Relaxed structures: P-3m1 Ba5Ta4O15(0001) on P41212 SiO2(101)

3 cells of Ba5Ta4O15(0001) on 2 of SiO2(101), with [01-10] along [1-1-1]; the film is strained by −1.0% and −2.4% in the plane and +1.7% along its normal. The learned potential PET-MAD placed the film on the substrate, for up to three pairs of terminations. DFT then relaxed up to 6 Å on each side of the interface, with the rest of the substrate held and the rest of the film rigid, and the same atoms of each slab alone.

The interface (30 Ba, 170 O, 40 Si and 24 Ta atoms), relaxed in r2SCAN+rVV10:
264
Lattice="4.9536 8.4577 0 -4.9536 8.4577 0 0 0 60.48" pbc="T T F"
O -1.046 5.023 7.715
O -1.047 13.48 7.715
Si -0.746 5.911 8.931
O -1.033 7.579 8.869
O 3.921 7.579 8.869
Si -0.746 14.369 8.931
O 0.823 5.942 9.471
O 0.823 14.4 9.471
O -0.398 1.629 9.68
O -2.837 9.314 9.681
O 2.117 9.314 9.681
O -0.398 10.087 9.68
Si 1.109 2.041 9.788
Si 1.109 10.499 9.788
Si -1.317 8.712 9.916
Si 3.637 8.712 9.916
O 1.571 3.469 10.133
O 1.571 11.927 10.133
O -1.627 5.465 10.292
O -1.627 13.923 10.292
Si 1.78 5.123 10.425
Si 1.78 13.581 10.425
O -1.165 8.297 11.459
O 3.789 8.297 11.459
O 1.321 5.317 11.95
O 1.321 13.775 11.95
Si -0.966 8.776 12.997
Si 3.987 8.776 12.997
O -1.3 10.358 12.998
O 3.653 10.358 12.998
Si 0.964 4.868 13.439
O -4.385 8.535 13.428
O 0.569 8.535 13.428
Si 0.964 13.326 13.439
O -0.569 4.381 13.532
O -0.569 12.838 13.532
O 1.908 3.646 13.905
O 1.908 12.104 13.905
Si -1.513 3.158 13.998
O -1.908 7.95 14.009
O 3.046 7.95 14.009
Si -1.513 11.616 13.998
O 1.174 6.131 14.418
Si -3.441 7.708 14.442
Si 1.512 7.708 14.442
O 1.174 14.589 14.418
O -1.174 2.687 15.503
O -1.174 11.144 15.503
O -3.651 8.242 15.949
O 1.303 8.242 15.949
Si -0.964 3.22 17.009
O -1.302 4.797 17.034
Si -0.964 11.678 17.009
O -1.303 13.255 17.034
O 0.569 2.978 17.443
O 0.569 11.436 17.443
O -0.569 7.282 17.547
Si -3.989 7.77 17.454
Si 0.964 7.77 17.454
O -0.569 15.74 17.547
O -3.046 6.547 17.92
O 1.908 6.547 17.92
Si -1.513 6.06 18.013
Si 3.441 6.06 18.013
O -1.908 10.851 18.024
O 3.046 10.851 18.024
O -3.779 9.033 18.433
O 1.174 9.033 18.433
Si -3.441 10.61 18.458
Si 1.512 10.61 18.458
O -1.174 5.588 19.518
O -1.174 14.046 19.518
O 1.302 2.685 19.964
O 1.303 11.143 19.964
Si -0.964 6.121 21.024
O -1.302 7.698 21.049
O 3.651 7.698 21.049
Si -0.964 14.579 21.024
Si 0.964 2.213 21.469
O 0.569 5.88 21.458
Si 0.964 10.671 21.469
O 0.569 14.337 21.458
O -0.569 1.726 21.562
O -0.569 10.183 21.562
O -3.046 9.449 21.935
O 1.908 9.449 21.935
O -1.908 5.295 22.039
O 3.046 5.295 22.039
Si -1.513 8.961 22.028
Si 3.441 8.961 22.028
O 1.158 11.935 22.445
O 1.191 3.477 22.453
Si 1.509 5.061 22.488
Si 1.513 13.509 22.474
O -1.183 8.5 23.517
O 3.821 8.492 23.509
O 1.321 5.552 24.017
O 1.307 13.991 23.993
Si -0.795 8.732 25.061
Si 4.229 8.779 25.056
O 0.768 8.485 25.213
O -0.845 1.95 25.25
O -4.16 8.308 25.265
O -1.151 10.349 25.348
Si 1.201 13.428 25.5
Si 1.034 5.165 25.564
O -0.447 4.545 25.717
Si -1.463 11.819 25.681
O 2.082 12.082 25.695
O -0.369 12.916 25.679
O 2.027 3.852 25.898
O -1.704 7.853 26.008
O 3.219 7.983 25.998
Si -1.341 3.23 26.088
Si -3.265 7.75 26.548
Si 1.667 7.99 26.533
O -3.491 6.097 26.569
O 1.329 6.342 26.584
O 1.372 8.865 27.771
O -3.566 8.421 27.899
Ba 1.249 9.855 30.143
Ba -3.707 7.394 30.225
Ba 1.213 4.434 30.479
O -1.093 3.12 30.827
O -1.372 5.874 30.84
O -1.149 8.733 30.841
O -1.38 11.544 30.811
O 1.28 12.684 30.78
O -1.123 14.38 30.823
O 1.3 7.123 30.884
O 3.617 8.714 30.864
O -3.67 9.998 30.918
Ta -2.103 4.406 31.692
Ta 2.935 7.243 31.735
Ta -2.023 10.084 31.732
Ba -0.386 1.616 32.919
Ba -0.395 7.24 32.893
Ba -0.373 12.884 32.879
O -0.33 4.451 33.165
O -2.888 5.81 33.192
O 2.132 5.812 33.195
O -2.832 8.639 33.208
O 2.077 8.641 33.215
O -0.359 10.097 33.192
O -2.859 11.473 33.212
O 2.125 11.47 33.205
O -0.362 15.726 33.201
Ta 1.275 4.429 34.243
Ta -3.679 7.244 34.231
Ta 1.273 10.065 34.23
O 0.451 3.017 35.475
Ba -2.026 4.428 35.477
O 0.453 5.835 35.477
O -2.023 7.246 35.477
Ba 2.928 7.247 35.477
O -4.501 8.655 35.477
O 0.451 8.655 35.475
Ba -2.026 10.066 35.477
O 2.93 10.065 35.477
O 0.453 11.474 35.477
O -2.023 12.885 35.477
O 0.451 14.293 35.475
Ta -0.375 1.608 36.714
Ta -0.375 7.247 36.714
Ta -0.375 12.885 36.714
O -1.194 3.012 37.761
O -1.199 5.84 37.755
O 1.258 7.243 37.762
O -1.194 8.651 37.761
O 3.754 8.659 37.755
O -3.696 10.063 37.762
O -1.199 11.479 37.755
O 1.258 12.882 37.762
O -1.194 14.289 37.761
Ba 1.274 4.428 38.016
Ba -3.68 7.247 38.016
Ba 1.274 10.067 38.016
Ta -2.023 4.428 39.218
Ta 2.93 7.247 39.218
Ta -2.023 10.067 39.218
O -0.404 4.476 40.105
O -2.88 5.799 40.106
O 2.162 5.823 40.103
O -2.792 8.642 40.103
O 2.074 8.619 40.106
O -0.404 10.114 40.105
O -2.88 11.438 40.106
O 2.162 11.462 40.103
O -0.404 15.753 40.105
Ba -0.374 1.612 40.668
Ba -0.374 7.25 40.668
Ba -0.374 12.889 40.668
Ba 1.274 4.426 42.266
Ba -3.68 7.245 42.266
Ba 1.274 10.064 42.266
O -1.171 3.055 42.83
O -1.261 5.852 42.828
O 1.305 7.199 42.827
O -1.171 8.694 42.83
O 3.693 8.671 42.828
O -3.649 10.019 42.827
O -1.261 11.49 42.828
O 1.305 12.838 42.827
O -1.171 14.332 42.83
Ta -2.03 4.428 43.714
Ta 2.924 7.247 43.714
Ta -2.03 10.067 43.714
Ba -0.373 1.609 44.918
Ba -0.373 7.247 44.918
Ba -0.373 12.886 44.918
O -0.354 4.431 45.171
O -2.855 5.839 45.176
O 2.102 5.831 45.173
O -2.852 8.65 45.173
O 2.098 8.658 45.176
O -0.354 10.069 45.171
O -2.855 11.477 45.176
O 2.102 11.47 45.173
O -0.354 15.707 45.171
Ta 1.276 4.428 46.218
Ta -3.678 7.247 46.218
Ta 1.276 10.066 46.218
O 0.451 3.017 47.455
Ba -2.026 4.428 47.457
O 0.453 5.835 47.457
O -2.023 7.246 47.457
Ba 2.928 7.247 47.457
O -4.501 8.655 47.457
O 0.451 8.655 47.455
Ba -2.026 10.066 47.457
O 2.93 10.065 47.457
O 0.453 11.474 47.457
O -2.023 12.885 47.457
O 0.451 14.293 47.455
Ta -0.373 1.609 48.699
Ta -0.373 7.248 48.699
Ta -0.373 12.886 48.699
O -1.147 3.04 49.738
O -1.239 5.869 49.742
O -1.147 8.678 49.738
O 3.714 8.688 49.742
O -1.239 11.508 49.742
O -1.147 14.317 49.738
O 1.251 7.196 49.751
O -3.703 10.015 49.751
O 1.251 12.834 49.751
Ba 1.282 4.428 50.036
Ba -3.672 7.248 50.036
Ba 1.282 10.067 50.036
Ta -2.013 4.431 51.227
Ta 2.94 7.25 51.227
Ta -2.013 10.07 51.227
O -0.402 4.628 52.092
O -3.012 5.707 52.096
O 2.324 5.742 52.08
O 1.942 8.526 52.096
O -2.63 8.562 52.08
O -0.402 10.267 52.092
O -3.012 11.345 52.096
O 2.324 11.381 52.08
O -0.402 15.905 52.092
Ba -0.347 1.633 52.527
Ba -0.347 7.271 52.527
Ba -0.347 12.909 52.527

The strained slab of P-3m1 Ba5Ta4O15(0001) alone (30 Ba, 90 O and 24 Ta atoms), relaxed in r2SCAN+rVV10:
144
Lattice="4.9536 8.4577 0 -4.9536 8.4577 0 0 0 35.84" pbc="T T F"
Ba 1.263 4.414 6.939
Ba -3.69 7.233 6.939
Ba 1.263 10.052 6.939
O -1.047 3.137 7.293
O -1.39 5.92 7.303
O 1.317 7.062 7.294
O 3.563 8.739 7.303
O -1.047 8.776 7.293
O -3.637 9.881 7.294
O -1.391 11.559 7.303
O 1.317 12.7 7.294
O -1.047 14.414 7.293
Ta -2.026 4.425 8.166
Ta 2.928 7.245 8.166
Ta -2.026 10.064 8.166
Ba -0.367 1.608 9.354
Ba -0.367 7.247 9.354
Ba -0.367 12.885 9.354
O -0.333 4.469 9.633
O -2.885 5.818 9.649
O 2.147 5.803 9.642
O -2.807 8.623 9.642
O 2.069 8.637 9.649
O -0.332 10.108 9.633
O 2.147 11.442 9.642
O -2.885 11.456 9.649
O -0.332 15.746 9.633
Ta 1.288 4.426 10.699
Ta -3.666 7.245 10.699
Ta 1.288 10.064 10.699
O 0.463 3.015 11.929
Ba -2.014 4.426 11.93
O 0.465 5.834 11.931
O -2.011 7.245 11.93
Ba 2.94 7.246 11.93
O -4.489 8.654 11.931
O 0.463 8.654 11.929
Ba -2.014 10.065 11.93
O 2.942 10.064 11.93
O 0.465 11.473 11.931
O -2.011 12.883 11.93
O 0.463 14.292 11.929
Ta -0.363 1.607 13.167
Ta -0.363 7.245 13.167
Ta -0.363 12.884 13.167
O -1.182 3.011 14.214
O -1.187 5.839 14.209
O 1.27 7.242 14.216
O -1.182 8.65 14.214
O 3.766 8.658 14.209
O -3.684 10.062 14.216
O -1.187 11.477 14.209
O 1.27 12.881 14.216
O -1.182 14.288 14.214
Ba 1.286 4.427 14.469
Ba -3.668 7.246 14.469
Ba 1.286 10.066 14.469
Ta -2.011 4.427 15.672
Ta 2.942 7.246 15.672
Ta -2.012 10.066 15.672
O -0.392 4.475 16.558
O -2.868 5.798 16.56
O 2.174 5.822 16.557
O -2.78 8.641 16.557
O 2.086 8.617 16.56
O -0.392 10.113 16.558
O -2.868 11.437 16.56
O 2.174 11.46 16.557
O -0.392 15.752 16.558
Ba -0.362 1.611 17.121
Ba -0.362 7.249 17.121
Ba -0.362 12.888 17.121
Ba 1.286 4.425 18.72
Ba -3.668 7.244 18.72
Ba 1.286 10.063 18.72
O -1.159 3.054 19.283
O -1.248 5.851 19.281
O 1.317 7.198 19.28
O -1.159 8.693 19.283
O 3.705 8.67 19.281
O -3.637 10.018 19.28
O -1.249 11.489 19.281
O 1.317 12.837 19.28
O -1.159 14.331 19.283
Ta -2.018 4.427 20.167
Ta 2.936 7.246 20.167
Ta -2.018 10.066 20.167
Ba -0.361 1.608 21.372
Ba -0.361 7.246 21.372
Ba -0.361 12.885 21.372
O -0.342 4.429 21.624
O -2.843 5.838 21.629
O 2.114 5.83 21.627
O -2.84 8.649 21.627
O 2.11 8.657 21.629
O -0.342 10.068 21.624
O -2.843 11.476 21.629
O 2.114 11.469 21.627
O -0.342 15.706 21.624
Ta 1.288 4.427 22.672
Ta -3.666 7.246 22.672
Ta 1.288 10.065 22.672
O 0.463 3.015 23.909
Ba -2.014 4.426 23.91
O 0.465 5.834 23.91
O -2.011 7.245 23.91
Ba 2.94 7.246 23.91
O -4.489 8.654 23.91
O 0.463 8.654 23.909
Ba -2.014 10.065 23.91
O 2.942 10.064 23.91
O 0.465 11.473 23.91
O -2.011 12.883 23.91
O 0.463 14.292 23.909
Ta -0.361 1.608 25.152
Ta -0.361 7.247 25.152
Ta -0.361 12.885 25.152
O -1.135 3.039 26.192
O -1.227 5.868 26.195
O 1.263 7.195 26.205
O -1.135 8.677 26.192
O 3.726 8.687 26.195
O -3.691 10.014 26.205
O -1.227 11.506 26.195
O 1.263 12.833 26.205
O -1.135 14.316 26.192
Ba 1.294 4.427 26.49
Ba -3.66 7.247 26.49
Ba 1.294 10.066 26.49
Ta -2.001 4.43 27.68
Ta 2.952 7.249 27.68
Ta -2.001 10.069 27.68
O -0.39 4.627 28.546
O -3 5.706 28.549
O 2.336 5.741 28.533
O 1.954 8.525 28.549
O -2.618 8.561 28.533
O -0.39 10.266 28.546
O -3 11.344 28.549
O 2.336 11.38 28.533
O -0.39 15.904 28.546
Ba -0.335 1.631 28.981
Ba -0.335 7.27 28.981
Ba -0.335 12.908 28.981
